Relaxed surfaces of Sr3Fe2Se6O18 (R-3c)

Miller indices refer to the conventional cell with roughly a = 8.9 Å, c = 40.2 Å. A slab's termination, or an adsorbate's site, needn't be the most stable one. Unless it was free, the lattice is the bulk crystal's, which may come from another functional.

A (10-14) slab with O added as an adsorbate (8 Fe, 73 O, 24 Se and 12 Sr atoms), relaxed in r2SCAN+U with the first 28 atoms held:
117
Lattice="8.8234 0 0 0 16.6171 0 0 0 27.6609" pbc="T T F"
O 3.575 2.079 6.322
O 5.249 10.39 6.321
O 8.012 0.251 6.64
O 0.813 8.56 6.639
Sr 1.789 0.472 7.116
O 8.081 6.504 7.103
Sr 7.034 8.781 7.115
O 0.742 14.812 7.105
Se 0.862 6.94 7.201
Se 7.961 15.248 7.201
Se 3.224 3.325 7.398
Se 5.6 11.634 7.398
Sr 6.205 1.257 8.15
O 1.825 2.734 8.154
Sr 2.618 9.564 8.15
O 6.999 11.043 8.154
O 3.907 0.169 8.624
O 4.513 3.059 8.554
O 4.916 8.477 8.624
O 4.311 11.367 8.554
O 7.511 3.228 8.91
O 1.179 7.354 8.873
O 1.313 11.536 8.91
O 7.643 15.661 8.873
Se 6.926 4.772 9.221
Se 1.898 13.08 9.221
O 7.253 8.039 9.554
O 1.57 16.348 9.554
Se 3.163 0.052 10.131
O 8.289 5.337 10.107
Se 5.657 8.365 10.131
O 0.537 13.642 10.113
O 2.956 4.501 10.425
Sr 0.784 3.11 10.515
Fe 4.418 3.117 10.543
O 5.812 4.575 10.544
Fe 0.037 7.216 10.507
O 5.87 12.81 10.45
O 3.016 12.885 10.538
Fe 8.784 15.513 10.52
O 5.781 1.583 10.592
O 3.032 9.881 10.592
Fe 4.408 11.433 10.559
Sr 8.028 11.433 10.552
O 2.954 1.677 10.67
O 5.868 9.983 10.669
O 8.293 0.823 10.953
Se 3.173 6.119 10.992
O 0.518 9.122 10.98
Se 5.67 14.426 11.045
O 1.575 6.46 11.568
O 7.274 14.753 11.607
Se 6.945 1.397 11.871
Se 1.88 9.711 11.88
O 7.52 2.93 12.182
O 7.772 6.974 12.233
O 1.296 11.24 12.181
O 1.079 15.318 12.205
O 3.92 5.984 12.478
O 4.928 14.276 12.528
O 4.498 3.125 12.569
O 4.298 11.425 12.567
O 1.81 3.503 12.84
O 6.987 11.757 12.887
Sr 6.253 4.984 13.091
Sr 2.565 13.316 13.057
Se 1.32 16.491 13.438
Se 3.118 2.756 13.535
Se 7.524 8.156 13.451
Se 5.659 11.019 13.571
Sr 1.843 5.913 14.14
O 6.24 7.448 14.233
O 2.65 15.811 14.166
Sr 6.945 14.168 14.302
O 0.082 7.838 14.476
O 8.804 16.122 14.483
O 3.383 3.93 14.785
O 8.353 4.956 14.78
O 5.418 12.138 14.84
O 0.463 13.226 14.83
O 5.852 16.393 14.928
O 3.075 8.024 14.964
Se 6.45 1.301 15.281
Se 2.541 9.581 15.319
O 2.862 12.806 15.551
O 6.027 4.516 15.761
O 5.065 1.868 16.165
O 3.928 10.115 16.18
Se 7.634 4.876 16.288
Se 1.318 13.176 16.271
Fe 0.087 7.857 16.429
Fe 0.101 16.227 16.448
O 7.606 1.078 16.516
Fe 4.317 3.67 16.455
Sr 5.133 7.809 16.512
O 1.331 9.343 16.534
Sr 3.76 16.185 16.472
Fe 4.416 12.097 16.568
O 5.259 13.93 16.606
O 7.418 6.537 16.749
O 1.567 14.829 16.689
O 1.561 0.825 16.81
O 1.349 6.413 16.784
O 7.395 9.096 16.91
O 7.67 14.81 16.901
O 3.861 5.536 16.956
Se 1.332 2.513 17.378
Se 7.629 10.717 17.473
O 3.039 2.871 17.587
O 6.069 11.321 17.58
Se 6.267 14.503 17.92
Se 2.617 6.172 18.003
O 3.648 12.225 18.005
O 3.277 7.65 18.249
O 5.557 15.957 18.191
O 0.771 2.368 18.877
O 8.337 10.666 18.927

A (10-14) slab with O2H added as an adsorbate (8 Fe, 1 H, 74 O, 24 Se and 12 Sr atoms, net moment 1 μB), relaxed in r2SCAN+U with the first 28 atoms held:
119
Lattice="8.8234 0 0 0 16.6171 0 0 0 27.6609" pbc="T T F"
O 3.575 2.079 6.322
O 5.249 10.39 6.321
O 8.012 0.251 6.64
O 0.813 8.56 6.639
Sr 1.789 0.472 7.116
O 8.081 6.504 7.103
Sr 7.034 8.781 7.115
O 0.742 14.812 7.105
Se 0.862 6.94 7.201
Se 7.961 15.248 7.201
Se 3.224 3.325 7.398
Se 5.6 11.634 7.398
Sr 6.205 1.257 8.15
O 1.825 2.734 8.154
Sr 2.618 9.564 8.15
O 6.999 11.043 8.154
O 3.907 0.169 8.624
O 4.513 3.059 8.554
O 4.916 8.477 8.624
O 4.311 11.367 8.554
O 7.511 3.228 8.91
O 1.179 7.354 8.873
O 1.313 11.536 8.91
O 7.643 15.661 8.873
Se 6.926 4.772 9.221
Se 1.898 13.08 9.221
O 7.253 8.039 9.554
O 1.57 16.348 9.554
Se 3.164 0.054 10.131
O 8.291 5.336 10.102
Se 5.658 8.366 10.131
O 0.531 13.643 10.102
O 2.954 4.502 10.427
O 5.868 12.813 10.439
Sr 0.782 3.112 10.513
Fe 4.417 3.122 10.545
O 5.813 4.575 10.546
Fe 0.036 7.212 10.51
Sr 8.036 11.428 10.53
O 3.01 12.884 10.547
Fe 8.787 15.514 10.516
O 5.781 1.579 10.592
O 3.039 9.886 10.593
Fe 4.406 11.434 10.555
O 2.953 1.677 10.669
O 5.869 9.987 10.667
O 8.297 0.819 10.96
Se 3.167 6.118 11.01
O 0.522 9.127 10.966
Se 5.664 14.427 11.031
O 1.566 6.458 11.577
O 7.267 14.759 11.595
Se 6.944 1.395 11.872
Se 1.879 9.706 11.875
O 7.516 2.928 12.183
O 7.761 6.974 12.222
O 1.305 11.236 12.186
O 1.081 15.292 12.208
O 3.904 5.971 12.497
O 4.926 14.277 12.517
O 4.488 3.125 12.57
O 4.327 11.431 12.576
O 1.793 3.488 12.83
O 7.019 11.786 12.852
Sr 6.243 4.981 13.101
Sr 2.579 13.297 13.1
Se 7.503 8.153 13.445
Se 1.337 16.474 13.429
Se 3.102 2.746 13.528
Se 5.708 11.039 13.548
Sr 1.813 5.908 14.174
O 6.207 7.441 14.205
Sr 6.982 14.204 14.233
O 2.641 15.774 14.185
O 0.048 7.829 14.474
O 8.797 16.148 14.461
O 3.346 3.912 14.786
O 8.328 4.936 14.792
O 5.471 12.169 14.824
O 0.488 13.264 14.799
O 3.03 8.027 14.935
O 5.818 16.369 14.936
Se 6.398 1.291 15.27
Se 2.458 9.568 15.282
O 2.833 12.805 15.709
O 6.001 4.478 15.763
O 3.847 10.129 16.142
O 5.016 1.854 16.153
Se 7.604 4.865 16.3
Se 1.244 13.207 16.291
Fe 8.812 7.901 16.439
Fe 0.074 16.265 16.423
O 7.57 1.092 16.499
Fe 4.287 3.684 16.453
Sr 5.125 7.851 16.495
O 1.296 9.356 16.526
Fe 4.479 12.009 16.522
Sr 3.738 16.188 16.497
O 7.362 6.517 16.742
O 1.517 14.857 16.714
O 1.544 0.854 16.765
O 1.294 6.458 16.801
O 7.334 9.117 16.813
O 5.16 13.878 16.796
O 7.615 14.818 16.82
O 3.799 5.555 16.907
Se 1.33 2.52 17.416
Se 7.557 10.731 17.534
O 3.038 2.87 17.614
O 5.824 11.101 17.664
Se 6.298 14.536 17.949
Se 2.584 6.215 17.981
O 3.272 7.685 18.216
O 5.58 15.987 18.204
O 3.449 12.007 18.418
O 0.791 2.292 18.912
H 4.97 11.066 18.867
O 7.981 10.434 19.054
O 4.078 11.335 19.354

A (10-14) slab with O2H added as an adsorbate (8 Fe, 1 H, 74 O, 24 Se and 12 Sr atoms, net moment 1 μB), relaxed in r2SCAN+U with the first 28 atoms held:
119
Lattice="8.8234 0 0 0 16.6171 0 0 0 27.6609" pbc="T T F"
O 3.575 2.079 6.322
O 5.249 10.39 6.321
O 8.012 0.251 6.64
O 0.813 8.56 6.639
Sr 1.789 0.472 7.116
O 8.081 6.504 7.103
Sr 7.034 8.781 7.115
O 0.742 14.812 7.105
Se 0.862 6.94 7.201
Se 7.961 15.248 7.201
Se 3.224 3.325 7.398
Se 5.6 11.634 7.398
Sr 6.205 1.257 8.15
O 1.825 2.734 8.154
Sr 2.618 9.564 8.15
O 6.999 11.043 8.154
O 3.907 0.169 8.624
O 4.513 3.059 8.554
O 4.916 8.477 8.624
O 4.311 11.367 8.554
O 7.511 3.228 8.91
O 1.179 7.354 8.873
O 1.313 11.536 8.91
O 7.643 15.661 8.873
Se 6.926 4.772 9.221
Se 1.898 13.08 9.221
O 7.253 8.039 9.554
O 1.57 16.348 9.554
Se 3.165 0.055 10.131
O 8.29 5.336 10.103
Se 5.658 8.365 10.131
O 0.534 13.644 10.106
O 2.954 4.502 10.426
O 5.871 12.812 10.432
Sr 0.782 3.113 10.513
Fe 4.418 3.123 10.546
O 5.813 4.575 10.547
Fe 0.034 7.212 10.513
Sr 8.037 11.426 10.53
O 3.013 12.884 10.543
Fe 8.789 15.518 10.515
O 5.781 1.579 10.593
O 3.041 9.885 10.592
Fe 4.408 11.432 10.552
O 2.953 1.678 10.669
O 5.871 9.986 10.667
O 8.298 0.822 10.961
Se 3.164 6.117 11.012
O 0.523 9.127 10.965
Se 5.664 14.429 11.013
O 1.561 6.454 11.579
O 7.265 14.764 11.584
Se 6.944 1.396 11.874
Se 1.88 9.705 11.873
O 7.513 2.928 12.186
O 7.755 6.977 12.225
O 1.307 11.236 12.183
O 1.074 15.298 12.215
O 3.901 5.967 12.499
O 4.922 14.288 12.497
O 4.487 3.124 12.57
O 4.329 11.432 12.572
O 1.793 3.484 12.83
O 7.017 11.796 12.854
Sr 6.239 4.983 13.108
Sr 2.587 13.301 13.091
Se 1.325 16.472 13.445
Se 3.101 2.738 13.525
Se 7.501 8.152 13.454
Se 5.704 11.06 13.557
Sr 1.808 5.899 14.177
O 6.205 7.443 14.218
Sr 6.996 14.206 14.198
O 2.628 15.77 14.2
O 0.044 7.819 14.481
O 8.783 16.137 14.473
O 3.342 3.898 14.79
O 8.322 4.92 14.795
O 5.45 12.214 14.813
O 0.492 13.262 14.767
O 3.047 7.997 14.936
O 5.801 16.345 14.945
Se 6.389 1.263 15.291
Se 2.47 9.542 15.26
O 2.838 12.797 15.678
O 5.996 4.452 15.768
O 3.856 10.115 16.119
O 5.006 1.829 16.169
Se 7.598 4.848 16.303
Se 1.249 13.168 16.257
Fe 0.05 16.216 16.438
O 7.551 1.049 16.528
Fe 4.277 3.662 16.458
Sr 5.132 7.858 16.53
Fe 8.815 7.897 16.452
O 1.309 9.344 16.504
Fe 4.508 11.979 16.529
Sr 3.723 16.16 16.513
O 7.359 6.498 16.745
O 1.491 14.815 16.731
O 1.523 0.812 16.789
O 1.297 6.443 16.807
O 7.559 14.772 16.805
O 3.803 5.532 16.925
O 7.361 9.087 16.892
O 5.062 13.853 16.907
Se 7.56 10.821 17.331
Se 1.32 2.45 17.505
O 3.027 2.839 17.617
O 5.865 11.131 17.592
Se 2.578 6.185 17.989
Se 6.274 14.51 17.984
O 3.266 7.653 18.245
O 5.579 15.974 18.237
O 3.199 11.726 18.318
O 8.199 10.803 18.811
O 0.88 2.149 19.022
O 3.545 12.43 19.383
H 2.96 12.089 20.089

A (10-14) slab with O2H added as an adsorbate (8 Fe, 1 H, 74 O, 24 Se and 12 Sr atoms, net moment 1 μB), relaxed in r2SCAN+U with the first 28 atoms held:
119
Lattice="8.8234 0 0 0 16.6171 0 0 0 27.6609" pbc="T T F"
O 3.575 2.079 6.322
O 5.249 10.39 6.321
O 8.012 0.251 6.64
O 0.813 8.56 6.639
Sr 1.789 0.472 7.116
O 8.081 6.504 7.103
Sr 7.034 8.781 7.115
O 0.742 14.812 7.105
Se 0.862 6.94 7.201
Se 7.961 15.248 7.201
Se 3.224 3.325 7.398
Se 5.6 11.634 7.398
Sr 6.205 1.257 8.15
O 1.825 2.734 8.154
Sr 2.618 9.564 8.15
O 6.999 11.043 8.154
O 3.907 0.169 8.624
O 4.513 3.059 8.554
O 4.916 8.477 8.624
O 4.311 11.367 8.554
O 7.511 3.228 8.91
O 1.179 7.354 8.873
O 1.313 11.536 8.91
O 7.643 15.661 8.873
Se 6.926 4.772 9.221
Se 1.898 13.08 9.221
O 7.253 8.039 9.554
O 1.57 16.348 9.554
Se 3.164 0.054 10.131
O 8.291 5.336 10.102
Se 5.658 8.365 10.131
O 0.531 13.643 10.102
O 2.954 4.503 10.427
O 5.868 12.813 10.436
Sr 0.782 3.112 10.513
Fe 4.417 3.122 10.545
O 5.813 4.574 10.546
Fe 0.035 7.212 10.511
Sr 8.037 11.427 10.528
O 3.009 12.884 10.546
Fe 8.787 15.515 10.516
O 5.781 1.579 10.592
O 3.039 9.886 10.594
Fe 4.406 11.434 10.554
O 2.953 1.677 10.669
O 5.87 9.986 10.668
O 8.298 0.819 10.96
Se 3.165 6.118 11.011
O 0.522 9.127 10.969
Se 5.663 14.427 11.027
O 1.563 6.456 11.578
O 7.266 14.761 11.593
Se 6.944 1.394 11.872
Se 1.88 9.706 11.877
O 7.515 2.926 12.184
O 7.758 6.975 12.222
O 1.306 11.236 12.187
O 1.079 15.292 12.211
O 3.902 5.971 12.498
O 4.923 14.278 12.512
O 4.487 3.124 12.569
O 4.327 11.432 12.573
O 1.792 3.487 12.828
O 7.021 11.786 12.849
Sr 6.242 4.98 13.101
Sr 2.579 13.296 13.101
Se 7.5 8.152 13.446
Se 1.332 16.472 13.434
Se 3.1 2.743 13.525
Se 5.709 11.043 13.546
Sr 1.811 5.906 14.176
O 6.204 7.439 14.206
Sr 6.984 14.204 14.225
O 2.635 15.771 14.191
O 0.045 7.824 14.475
O 8.79 16.142 14.463
O 3.342 3.908 14.785
O 8.323 4.931 14.791
O 5.468 12.178 14.816
O 0.485 13.258 14.8
O 3.031 8.03 14.943
O 5.808 16.359 14.938
Se 6.387 1.283 15.269
Se 2.453 9.568 15.298
O 2.829 12.802 15.713
O 5.998 4.467 15.761
O 5.006 1.845 16.154
O 3.837 10.13 16.169
Se 7.6 4.856 16.299
Se 1.241 13.201 16.292
Fe 8.803 7.892 16.44
Fe 0.062 16.257 16.426
O 7.56 1.085 16.498
Fe 4.282 3.677 16.453
Sr 5.121 7.845 16.501
O 1.288 9.346 16.536
Fe 4.482 12.008 16.517
Sr 3.728 16.184 16.507
O 7.355 6.508 16.742
O 1.506 14.851 16.718
O 1.532 0.845 16.775
O 1.29 6.449 16.797
O 7.329 9.109 16.812
O 5.132 13.877 16.822
O 7.598 14.808 16.817
O 3.796 5.548 16.906
Se 1.32 2.515 17.414
Se 7.569 10.723 17.539
O 3.029 2.863 17.611
O 5.845 11.122 17.645
Se 2.578 6.205 17.98
Se 6.289 14.534 17.957
O 3.265 7.674 18.217
O 5.58 15.99 18.211
O 3.473 12.002 18.446
O 0.779 2.299 18.911
H 5.039 11.143 18.898
O 7.964 10.41 19.064
O 4.16 11.418 19.4

A (10-14) slab with O2H added as an adsorbate (8 Fe, 1 H, 74 O, 24 Se and 12 Sr atoms, net moment 1 μB), relaxed in r2SCAN+U with the first 28 atoms held:
119
Lattice="8.8234 0 0 0 16.6171 0 0 0 27.6609" pbc="T T F"
O 3.575 2.079 6.322
O 5.249 10.39 6.321
O 8.012 0.251 6.64
O 0.813 8.56 6.639
Sr 1.789 0.472 7.116
O 8.081 6.504 7.103
Sr 7.034 8.781 7.115
O 0.742 14.812 7.105
Se 0.862 6.94 7.201
Se 7.961 15.248 7.201
Se 3.224 3.325 7.398
Se 5.6 11.634 7.398
Sr 6.205 1.257 8.15
O 1.825 2.734 8.154
Sr 2.618 9.564 8.15
O 6.999 11.043 8.154
O 3.907 0.169 8.624
O 4.513 3.059 8.554
O 4.916 8.477 8.624
O 4.311 11.367 8.554
O 7.511 3.228 8.91
O 1.179 7.354 8.873
O 1.313 11.536 8.91
O 7.643 15.661 8.873
Se 6.926 4.772 9.221
Se 1.898 13.08 9.221
O 7.253 8.039 9.554
O 1.57 16.348 9.554
Se 3.164 0.054 10.131
O 8.291 5.336 10.102
Se 5.658 8.366 10.131
O 0.531 13.643 10.101
O 2.955 4.503 10.428
O 5.868 12.813 10.439
Sr 0.783 3.112 10.513
Fe 4.417 3.122 10.546
O 5.813 4.575 10.546
Fe 0.036 7.212 10.511
Sr 8.036 11.428 10.53
O 3.009 12.884 10.547
Fe 8.787 15.515 10.516
O 5.782 1.579 10.592
O 3.039 9.886 10.594
Fe 4.406 11.435 10.554
O 2.954 1.677 10.669
O 5.87 9.987 10.667
O 8.298 0.819 10.959
Se 3.166 6.117 11.011
O 0.522 9.127 10.968
Se 5.664 14.427 11.032
O 1.564 6.456 11.578
O 7.267 14.76 11.595
Se 6.945 1.395 11.872
Se 1.88 9.706 11.877
O 7.517 2.928 12.182
O 7.759 6.974 12.22
O 1.305 11.237 12.187
O 1.081 15.292 12.207
O 3.903 5.97 12.499
O 4.926 14.277 12.518
O 4.488 3.124 12.57
O 4.327 11.433 12.573
O 1.794 3.488 12.83
O 7.02 11.786 12.852
Sr 6.244 4.981 13.101
Sr 2.579 13.297 13.102
Se 7.501 8.152 13.442
Se 1.337 16.475 13.427
Se 3.102 2.744 13.527
Se 5.708 11.039 13.544
Sr 1.814 5.909 14.177
O 6.206 7.439 14.203
Sr 6.981 14.207 14.237
O 2.641 15.773 14.184
O 0.046 7.826 14.471
O 8.796 16.15 14.458
O 3.345 3.909 14.787
O 8.324 4.936 14.794
O 5.466 12.171 14.819
O 0.488 13.265 14.806
O 3.031 8.033 14.94
O 5.819 16.376 14.932
Se 6.396 1.299 15.269
Se 2.458 9.573 15.291
O 2.832 12.81 15.717
O 5.998 4.48 15.766
O 5.014 1.856 16.155
O 3.842 10.133 16.16
Se 7.601 4.866 16.302
Se 1.244 13.214 16.299
Fe 8.804 7.904 16.434
Fe 0.074 16.273 16.42
O 7.569 1.1 16.496
Fe 4.283 3.684 16.456
Sr 5.119 7.844 16.494
O 1.29 9.355 16.529
Fe 4.483 12.013 16.517
Sr 3.737 16.193 16.495
O 1.545 0.865 16.749
O 7.357 6.519 16.741
O 1.516 14.866 16.715
O 1.287 6.459 16.797
O 7.327 9.125 16.789
O 5.161 13.89 16.782
O 7.615 14.826 16.819
O 3.789 5.554 16.902
Se 1.33 2.517 17.433
Se 7.565 10.722 17.547
O 3.039 2.871 17.622
O 5.844 11.135 17.651
Se 6.295 14.54 17.942
Se 2.574 6.212 17.978
O 3.264 7.681 18.216
O 5.579 15.991 18.204
O 3.499 12.079 18.442
O 0.806 2.254 18.928
H 5.044 11.205 18.924
O 7.942 10.38 19.071
O 4.179 11.52 19.416

A (10-14) slab with OH added as an adsorbate (8 Fe, 1 H, 73 O, 24 Se and 12 Sr atoms, net moment 1 μB), relaxed in r2SCAN+U with the first 28 atoms held:
118
Lattice="8.8234 0 0 0 16.6171 0 0 0 27.6609" pbc="T T F"
O 3.575 2.079 6.322
O 5.249 10.39 6.321
O 8.012 0.251 6.64
O 0.813 8.56 6.639
Sr 1.789 0.472 7.116
O 8.081 6.504 7.103
Sr 7.034 8.781 7.115
O 0.742 14.812 7.105
Se 0.862 6.94 7.201
Se 7.961 15.248 7.201
Se 3.224 3.325 7.398
Se 5.6 11.634 7.398
Sr 6.205 1.257 8.15
O 1.825 2.734 8.154
Sr 2.618 9.564 8.15
O 6.999 11.043 8.154
O 3.907 0.169 8.624
O 4.513 3.059 8.554
O 4.916 8.477 8.624
O 4.311 11.367 8.554
O 7.511 3.228 8.91
O 1.179 7.354 8.873
O 1.313 11.536 8.91
O 7.643 15.661 8.873
Se 6.926 4.772 9.221
Se 1.898 13.08 9.221
O 7.253 8.039 9.554
O 1.57 16.348 9.554
Se 3.164 0.058 10.132
O 8.289 5.337 10.102
Se 5.658 8.363 10.131
O 0.548 13.652 10.124
O 2.953 4.508 10.419
O 5.872 12.808 10.417
Sr 0.781 3.116 10.502
Fe 4.414 3.127 10.542
O 5.811 4.576 10.544
Fe 0.033 7.212 10.514
Fe 4.41 11.431 10.547
Sr 8.045 11.422 10.508
O 3.018 12.883 10.54
Fe 8.787 15.528 10.527
O 5.773 1.579 10.59
O 3.047 9.881 10.593
O 2.95 1.681 10.665
O 5.873 9.984 10.668
O 8.295 0.835 10.929
Se 3.163 6.12 11.01
O 0.526 9.127 10.961
Se 5.648 14.423 11.001
O 1.56 6.455 11.578
O 7.249 14.773 11.56
Se 6.949 1.399 11.858
Se 1.882 9.703 11.872
O 7.513 2.933 12.171
O 7.75 6.978 12.22
O 1.315 11.236 12.176
O 0.979 15.315 12.303
O 3.899 5.966 12.496
O 4.923 14.269 12.49
O 4.48 3.124 12.563
O 4.346 11.433 12.572
O 1.783 3.478 12.812
O 7.044 11.779 12.812
Sr 6.239 4.98 13.098
Sr 2.586 13.293 13.096
Se 3.087 2.724 13.502
Se 7.498 8.142 13.46
Se 5.739 11.038 13.518
Se 1.285 16.44 13.575
Sr 1.807 5.895 14.173
O 6.203 7.425 14.217
Sr 7.068 14.191 14.151
O 2.656 15.73 14.189
O 0.048 7.799 14.475
O 8.809 16.021 14.656
O 3.317 3.878 14.778
O 8.315 4.913 14.782
O 5.528 12.187 14.795
O 0.555 13.163 14.762
O 3.047 7.997 14.945
O 5.792 16.326 14.888
Se 6.367 1.252 15.215
Se 2.467 9.538 15.286
O 5.987 4.441 15.747
O 2.885 12.722 15.746
O 4.976 1.812 16.107
O 3.849 10.102 16.162
Se 7.591 4.834 16.29
Se 1.276 13.126 16.275
O 7.541 1.101 16.43
Fe 4.285 3.638 16.42
Fe 8.801 7.884 16.442
O 1.507 0.834 16.545
Sr 5.121 7.836 16.545
O 1.304 9.321 16.524
Fe 4.586 11.945 16.461
Sr 3.732 16.116 16.485
O 7.511 14.732 16.648
Fe 0.011 16.178 16.639
O 7.349 6.479 16.743
O 1.539 14.765 16.697
O 1.284 6.415 16.79
O 7.334 9.088 16.781
O 3.785 5.481 16.929
O 5.072 13.799 16.963
Se 1.311 2.474 17.247
Se 7.535 10.745 17.47
O 2.984 2.779 17.556
O 5.823 11.088 17.612
Se 2.554 6.153 17.983
Se 6.319 14.524 17.957
O 3.251 7.614 18.234
O 5.603 15.98 18.163
O 8.739 16.28 18.405
H 0.111 0.609 18.669
O 0.695 2.176 18.723
O 8.02 10.472 18.976

A (10-14) slab with OH added as an adsorbate (8 Fe, 1 H, 73 O, 24 Se and 12 Sr atoms, net moment 1 μB), relaxed in r2SCAN+U with the first 28 atoms held:
118
Lattice="8.8234 0 0 0 16.6171 0 0 0 27.6609" pbc="T T F"
O 3.575 2.079 6.322
O 5.249 10.39 6.321
O 8.012 0.251 6.64
O 0.813 8.56 6.639
Sr 1.789 0.472 7.116
O 8.081 6.504 7.103
Sr 7.034 8.781 7.115
O 0.742 14.812 7.105
Se 0.862 6.94 7.201
Se 7.961 15.248 7.201
Se 3.224 3.325 7.398
Se 5.6 11.634 7.398
Sr 6.205 1.257 8.15
O 1.825 2.734 8.154
Sr 2.618 9.564 8.15
O 6.999 11.043 8.154
O 3.907 0.169 8.624
O 4.513 3.059 8.554
O 4.916 8.477 8.624
O 4.311 11.367 8.554
O 7.511 3.228 8.91
O 1.179 7.354 8.873
O 1.313 11.536 8.91
O 7.643 15.661 8.873
Se 6.926 4.772 9.221
Se 1.898 13.08 9.221
O 7.253 8.039 9.554
O 1.57 16.348 9.554
Se 3.164 0.056 10.132
O 8.29 5.336 10.103
Se 5.658 8.364 10.132
O 0.536 13.645 10.106
O 2.953 4.504 10.426
O 5.869 12.808 10.424
Sr 0.78 3.112 10.509
Fe 4.416 3.124 10.545
O 5.812 4.575 10.546
Fe 0.033 7.212 10.514
Fe 4.407 11.433 10.548
Sr 8.041 11.425 10.515
O 3.012 12.882 10.545
Fe 8.793 15.522 10.524
O 5.776 1.579 10.594
O 3.043 9.885 10.594
O 2.952 1.681 10.666
O 5.871 9.986 10.668
O 8.294 0.828 10.948
Se 3.162 6.117 11.015
O 0.523 9.127 10.964
Se 5.653 14.426 11.002
O 1.559 6.454 11.581
O 7.254 14.768 11.564
Se 6.945 1.395 11.869
Se 1.879 9.705 11.874
O 7.511 2.929 12.185
O 7.746 6.979 12.219
O 1.309 11.237 12.183
O 1.038 15.294 12.241
O 3.897 5.966 12.503
O 4.92 14.28 12.49
O 4.481 3.126 12.572
O 4.337 11.433 12.572
O 1.785 3.479 12.822
O 7.031 11.794 12.834
Sr 6.241 4.981 13.098
Sr 2.583 13.302 13.104
Se 3.089 2.723 13.512
Se 7.49 8.147 13.454
Se 5.721 11.061 13.537
Se 1.295 16.442 13.511
Sr 1.81 5.901 14.179
O 6.195 7.432 14.212
Sr 7.051 14.214 14.154
O 2.615 15.706 14.217
O 0.038 7.81 14.473
O 8.776 16.097 14.531
O 3.314 3.873 14.793
O 8.317 4.92 14.788
O 5.476 12.229 14.792
O 0.524 13.215 14.786
O 3.032 8.021 14.939
O 5.774 16.33 14.919
Se 6.355 1.247 15.268
Se 2.444 9.557 15.281
O 5.996 4.432 15.758
O 2.833 12.754 15.775
O 4.967 1.818 16.142
O 3.823 10.128 16.159
Se 7.597 4.845 16.297
Se 1.23 13.147 16.301
Fe 4.286 3.665 16.436
Fe 8.789 7.895 16.44
O 7.522 1.067 16.498
Sr 5.111 7.864 16.532
O 1.285 9.338 16.521
Fe 4.549 11.965 16.467
Sr 3.72 16.103 16.494
O 1.572 0.871 16.621
Fe 0.005 16.175 16.593
O 7.339 6.49 16.739
O 7.482 14.668 16.69
O 1.275 6.433 16.791
O 7.323 9.097 16.79
O 1.477 14.799 16.76
O 3.784 5.525 16.894
O 4.985 13.808 16.997
Se 1.363 2.48 17.293
Se 7.526 10.77 17.437
O 3.015 2.863 17.631
O 5.814 11.111 17.589
Se 2.559 6.175 17.97
Se 6.289 14.478 17.965
O 3.245 7.641 18.225
O 5.633 15.97 18.173
O 8.59 16.452 18.597
H 0.037 0.802 18.79
O 0.739 2.187 18.783
O 8.031 10.542 18.944

A (10-14) slab (8 Fe, 72 O, 24 Se and 12 Sr atoms), relaxed in r2SCAN+U with the first 28 atoms held:
116
Lattice="8.8234 0 0 0 16.6171 0 0 0 27.6609" pbc="T T F"
O 3.575 2.079 6.322
O 5.249 10.39 6.321
O 8.012 0.251 6.64
O 0.813 8.56 6.639
Sr 1.789 0.472 7.116
O 8.081 6.504 7.103
Sr 7.034 8.781 7.115
O 0.742 14.812 7.105
Se 0.862 6.94 7.201
Se 7.961 15.248 7.201
Se 3.224 3.325 7.398
Se 5.6 11.634 7.398
Sr 6.205 1.257 8.15
O 1.825 2.734 8.154
Sr 2.618 9.564 8.15
O 6.999 11.043 8.154
O 3.907 0.169 8.624
O 4.513 3.059 8.554
O 4.916 8.477 8.624
O 4.311 11.367 8.554
O 7.511 3.228 8.91
O 1.179 7.354 8.873
O 1.313 11.536 8.91
O 7.643 15.661 8.873
Se 6.926 4.772 9.221
Se 1.898 13.08 9.221
O 7.253 8.039 9.554
O 1.57 16.348 9.554
Se 3.165 0.056 10.131
O 8.292 5.336 10.1
Se 5.659 8.364 10.131
O 0.531 13.644 10.099
O 2.954 4.504 10.429
O 5.869 12.812 10.429
Sr 0.782 3.114 10.514
Fe 4.418 3.125 10.546
O 5.814 4.575 10.548
Fe 0.033 7.21 10.516
Fe 4.405 11.433 10.546
Sr 8.042 11.423 10.515
O 3.008 12.883 10.548
Fe 8.79 15.519 10.516
O 5.782 1.578 10.593
O 3.04 9.886 10.592
O 2.953 1.678 10.668
O 5.87 9.987 10.667
O 8.3 0.819 10.965
Se 3.161 6.118 11.02
O 0.523 9.127 10.965
Se 5.662 14.426 11.019
O 1.558 6.453 11.584
O 7.265 14.762 11.584
Se 6.943 1.396 11.875
Se 1.88 9.703 11.874
O 7.513 2.928 12.185
O 7.747 6.975 12.221
O 1.31 11.235 12.186
O 1.079 15.284 12.219
O 3.896 5.968 12.507
O 4.927 14.275 12.506
O 4.486 3.123 12.568
O 4.337 11.428 12.566
O 1.789 3.482 12.829
O 7.033 11.792 12.829
Sr 6.235 4.981 13.114
Sr 2.588 13.287 13.115
Se 1.34 16.456 13.449
Se 3.098 2.738 13.523
Se 7.487 8.15 13.451
Se 5.725 11.047 13.523
Sr 1.806 5.907 14.196
O 6.191 7.438 14.211
Sr 7.017 14.217 14.196
O 2.634 15.741 14.208
O 0.032 7.824 14.476
O 8.791 16.13 14.471
O 3.341 3.898 14.784
O 8.309 4.935 14.8
O 5.478 12.208 14.781
O 0.516 13.247 14.805
O 3.027 8.035 14.942
O 5.798 16.346 14.94
Se 6.38 1.268 15.28
Se 2.444 9.573 15.282
O 5.988 4.46 15.779
O 2.835 12.774 15.788
O 4.999 1.833 16.16
O 3.824 10.142 16.16
Se 7.588 4.867 16.311
Se 1.234 13.181 16.317
Fe 8.781 7.918 16.443
Fe 0.048 16.233 16.436
O 7.548 1.061 16.513
Fe 4.27 3.67 16.458
Sr 5.103 7.865 16.536
O 1.277 9.364 16.514
Fe 4.553 11.981 16.458
Sr 3.724 16.173 16.532
O 7.334 6.518 16.744
O 1.49 14.835 16.746
O 1.522 0.83 16.758
O 1.263 6.46 16.796
O 7.312 9.123 16.803
O 7.564 14.78 16.794
O 3.762 5.538 16.897
O 5.072 13.848 16.892
Se 7.518 10.806 17.411
Se 1.313 2.479 17.451
O 3.023 2.841 17.611
O 5.806 11.146 17.602
Se 2.545 6.193 17.977
Se 6.284 14.507 17.975
O 3.238 7.656 18.23
O 5.585 15.967 18.231
O 8.061 10.621 18.911
O 0.818 2.2 18.954
